Relaxed crystal structures

LiAl(PO4)(OH) (P-1), relaxed in r2SCAN+rVV10:
{"group": "P-1", "cell": {"a": 5.015, "b": 5.177, "c": 7.008, "alpha": 106.55, "beta": 109.35, "gamma": 97.93}, "sites": [["Li", "2i", 0.2509, 0.6097, 0.1842], ["Al", "1a", 0, 0, 0], ["Al", "1b", 0, 0, 0.5], ["H", "2i", 0.3431, 0.0716, 0.3483], ["P", "2i", 0.3253, 0.64, 0.7676], ["O", "2i", 0.1186, 0.6709, 0.8897], ["O", "2i", 0.1403, 0.9603, 0.275], ["O", "2i", 0.2605, 0.7878, 0.603], ["O", "2i", 0.3058, 0.3305, 0.662], ["O", "2i", 0.3564, 0.2377, 0.0699]]}

LiAl(OH)4 (Pm), relaxed in r2SCAN+rVV10:
{"group": "Pm", "cell": {"a": 4.609, "b": 2.926, "c": 5.262, "beta": 99.01}, "sites": [["Al", "1a", 0, 0, 0], ["Li", "1b", 0.4235, 0.5, 0.5875], ["O", "1a", 0.2364, 0, 0.3259], ["O", "1a", 0.7515, 0, 0.6861], ["O", "1b", 0.2221, 0.5, 0.8877], ["O", "1b", 0.7763, 0.5, 0.1271], ["H", "1a", 0.4363, 0, 0.2926], ["H", "1a", 0.8975, 0, 0.5728], ["H", "1b", 0.4185, 0.5, 0.993], ["H", "1b", 0.8394, 0.5, 0.3109]]}

LiAl(OH)4 (P21), relaxed in r2SCAN+rVV10:
{"group": "P2_1", "cell": {"a": 5.668, "b": 4.499, "c": 5.665, "beta": 107.89}, "sites": [["Al", "2a", 0.0042, 0, 0.2533], ["Li", "2a", 0.5969, 0.0041, 0.4073], ["O", "2a", 0.8641, 0.2241, 0.9409], ["O", "2a", 0.1355, 0.7872, 0.5613], ["O", "2a", 0.2968, 0.2207, 0.3182], ["O", "2a", 0.7036, 0.7884, 0.1759], ["H", "2a", 0.6972, 0.2839, -0.0693], ["H", "2a", 0.2091, 0.956, 0.6723], ["H", "2a", 0.2399, 0.4077, 0.2289], ["H", "2a", 0.655, 0.7355, 1.0021]]}

MgAlO(OH)3 (Pm), relaxed in r2SCAN+rVV10:
{"group": "Pm", "cell": {"a": 4.419, "b": 2.93, "c": 4.987, "beta": 89.84}, "sites": [["Al", "1a", 0, 0, 0], ["Mg", "1b", 0.5296, 0.5, 0.5007], ["O", "1a", 0.2886, 0, 0.2985], ["O", "1a", 0.7994, 0, 0.6591], ["O", "1b", 0.2662, 0.5, 0.8465], ["O", "1b", 0.7818, 0.5, 0.1338], ["H", "1a", 0.4681, 0, 0.1846], ["H", "1a", 0.9681, 0, 0.5341], ["H", "1b", 0.4569, 0.5, 0.9538]]}
